Relaxed structures from a DFT study of these cases:
- bulk wurtzite AlN; stress-free
- bulk CsCl-type IrAl; stress-free
- a shorted capacitor of wurtzite AlN (0001) between IrAl(110) electrodes; 8 cation planes thick, CsCl-type IrAl strained to fit the film, abrupt single-domain model

They can include metastable forms, forms that only their symmetry keeps from distorting, and reference structures, such as a clean host or a free molecule. Many lattices were held, and may come from another functional. Learned potentials proposed many of the starting structures, and made any amorphous part.

A periodic stack of film and electrode (110 Al, 30 Ir and 80 N atoms), relaxed in r2SCAN+rVV10 with its third lattice vector free:
220
Lattice="0 5.3705 0 -15.5034 0 0 1.8365 2.2124 30.6545" pbc="T T T"
Al -6.197 0.037 0.001
Al -12.265 0.109 0.023
Al -4.663 2.696 0.009
Al -9.274 0.052 0.058
Al -10.751 2.799 0.1
N -1.485 2.73 1.777
N -3.056 5.377 1.779
N 0.087 5.378 1.825
N -13.9 2.738 1.87
N -7.687 2.718 1.901
N -4.588 2.714 1.882
N -12.315 5.435 1.921
N -9.254 5.413 1.944
N -6.157 5.406 1.9
N -10.784 2.745 1.967
Al -13.888 0.937 2.448
Al -4.586 0.912 2.441
Al -1.489 0.916 2.355
Al -3.029 3.61 2.426
Al 0.053 3.61 2.446
Al -7.693 0.937 2.496
Al -10.787 0.95 2.531
Al -12.35 3.643 2.485
Al -9.222 3.626 2.519
Al -6.142 3.615 2.474
N -13.899 0.939 4.348
N -4.577 0.926 4.339
N -1.489 0.932 4.281
N -3.027 3.616 4.323
N 0.053 3.616 4.338
N -10.791 0.941 4.412
N -7.686 0.936 4.388
N -12.352 3.626 4.379
N -9.232 3.623 4.405
N -6.133 3.615 4.368
Al -13.901 2.725 4.947
Al -4.576 2.719 4.927
Al -1.488 2.711 4.92
Al -6.129 5.408 4.946
Al -3.024 5.406 4.918
Al 0.053 5.411 4.92
Al -10.796 2.736 4.972
Al -7.681 2.725 4.972
Al -12.353 5.416 4.964
Al -9.237 5.415 4.98
N -13.897 2.725 6.843
N -4.577 2.723 6.826
N -1.484 2.717 6.82
N -6.129 5.411 6.841
N -3.026 5.408 6.819
N 0.058 5.41 6.823
N -10.796 2.731 6.863
N -7.683 2.726 6.862
N -12.349 5.413 6.857
N -9.239 5.413 6.869
Al -13.9 0.936 7.437
Al -10.796 0.938 7.442
Al -7.682 0.932 7.437
Al -4.575 0.934 7.417
Al -1.483 0.934 7.427
Al -12.348 3.622 7.443
Al -9.241 3.619 7.442
Al -6.126 3.62 7.426
Al -3.028 3.618 7.416
Al 0.06 3.622 7.427
N -13.894 0.936 9.333
N -10.796 0.934 9.336
N -7.684 0.93 9.328
N -4.576 0.936 9.314
N -1.478 0.939 9.323
N -12.345 3.62 9.338
N -9.244 3.615 9.333
N -6.128 3.62 9.32
N -3.026 3.624 9.313
N 0.065 3.625 9.326
Al -13.893 2.724 9.928
Al -10.795 2.722 9.927
Al -7.686 2.725 9.898
Al -4.574 2.727 9.9
Al -1.479 2.729 9.917
Al -12.345 5.41 9.927
Al -9.243 5.407 9.909
Al -6.128 5.412 9.902
Al -3.026 5.413 9.906
Al 0.067 5.411 9.931
N -13.89 2.722 11.826
N -10.797 2.718 11.828
N -7.686 2.724 11.786
N -4.571 2.733 11.794
N -1.475 2.734 11.815
N -12.343 5.407 11.823
N -9.243 5.402 11.799
N -6.127 5.417 11.797
N -3.022 5.419 11.799
N 0.072 5.413 11.833
Al -13.879 0.938 12.434
Al -10.789 0.921 12.41
Al -7.695 0.934 12.364
Al -4.572 0.943 12.377
Al -1.479 0.946 12.41
Al -12.346 3.621 12.426
Al -9.235 3.612 12.389
Al -6.135 3.617 12.36
Al -3.024 3.634 12.393
Al 0.075 3.621 12.429
N -6.141 3.617 14.244
N -7.703 6.297 14.248
N -12.349 3.619 14.326
N -9.227 3.595 14.283
N -3.028 3.65 14.289
N 0.08 3.625 14.332
N -13.87 6.308 14.339
N -10.777 6.275 14.306
N -4.572 6.323 14.274
N -1.483 6.329 14.305
Al -4.587 2.755 14.838
Al -6.146 5.416 14.786
Al -10.791 2.705 14.858
Al -7.671 2.7 14.858
Al -1.489 2.751 14.905
Al -12.321 5.403 14.95
Al -9.22 5.376 14.882
Al -3.025 5.434 14.899
Al 0.065 5.429 14.9
Al -13.881 2.717 14.958
N -6.153 5.438 16.647
N -10.795 2.682 16.723
N -4.619 2.779 16.733
N -7.638 2.674 16.764
N -1.505 2.797 16.802
N -9.192 5.305 16.795
N 0.034 5.442 16.78
N -3.052 5.47 16.821
N -13.884 2.702 16.894
N -12.286 5.407 16.869
Al -4.661 6.356 17.233
Al -9.233 3.464 17.34
Al -6.152 3.711 17.328
Al -3.083 3.656 17.446
Al 0.073 3.667 17.387
Al -10.668 6.308 17.399
Al -12.285 3.592 17.505
Al -13.895 6.228 17.493
Al -7.675 6.254 17.461
Al -1.485 6.383 17.466
Ir -6.481 5.251 19.731
Ir -9.308 1.746 19.751
Ir -1.26 1.631 19.949
Al -6.544 2.556 19.863
Ir -3.788 3.385 19.882
Al -9.184 4.415 19.913
Ir -14.292 5.257 19.922
Al -3.826 6.101 19.894
Al -14.245 2.565 19.952
Ir -11.8 3.495 19.982
Al -1.322 4.35 19.967
Al -11.813 6.157 19.972
Al -7.832 6.154 21.743
Al -5.235 4.351 21.779
Ir -5.254 1.66 21.881
Al -10.427 2.568 21.895
Al -2.614 2.55 21.916
Ir -7.82 3.461 21.872
Al -13.033 4.381 21.988
Ir -2.666 5.249 21.983
Ir -10.402 5.262 21.977
Al -0.012 6.131 21.97
Ir -13.007 1.666 22.098
Ir -0.04 3.46 22.059
Al -6.521 2.553 23.929
Ir -4.019 3.464 23.895
Ir -6.51 5.228 23.865
Ir -9.075 7.04 23.886
Ir -11.691 3.448 24.017
Al -9.066 4.323 23.957
Al -1.411 4.388 24.012
Al -4.007 6.172 23.951
Ir -1.36 7.021 23.973
Ir 1.208 5.248 24.133
Al -11.665 6.118 24.07
Al 1.243 2.577 24.213
Al -7.773 6.117 25.838
Al -2.746 2.573 25.885
Al -10.278 2.509 25.976
Ir -7.724 3.459 25.973
Ir -10.283 5.146 25.987
Ir -2.828 5.274 25.955
Ir -5.273 7.058 25.995
Ir -0.375 3.618 26.109
Al -5.267 4.388 26.07
Al -0.094 6.13 26.129
Al -12.81 4.461 26.187
Ir -12.712 6.926 26.212
N 1.594 3.166 26.905
Ir -8.918 6.918 27.802
Ir -3.749 3.362 27.94
Ir -1.518 7.078 27.855
Ir -11.434 3.378 28.049
Ir -6.796 5.426 27.975
Al -6.215 2.836 28.214
Al -9.027 3.973 28.233
Al -1.523 4.584 28.157
Al -4.191 6.008 28.195
Al -11.16 6.03 28.336
Al 0.727 2.48 28.355
Ir -13.541 5.75 28.781
N -1.291 5.682 29.868
N -5.926 3.116 30.105
N -2.84 3.147 30.071
N 0.381 3.091 30.096
N -11.972 3.159 30.134
N -8.909 3.266 30.108
N -4.313 5.848 30.102
N -7.379 5.859 30.142
N -10.452 5.899 30.164
Al 0.374 4.915 30.51
Al -1.252 7.565 30.507
Al -12.021 4.941 30.623
Al -5.863 4.926 30.641
Al -13.506 7.563 30.572
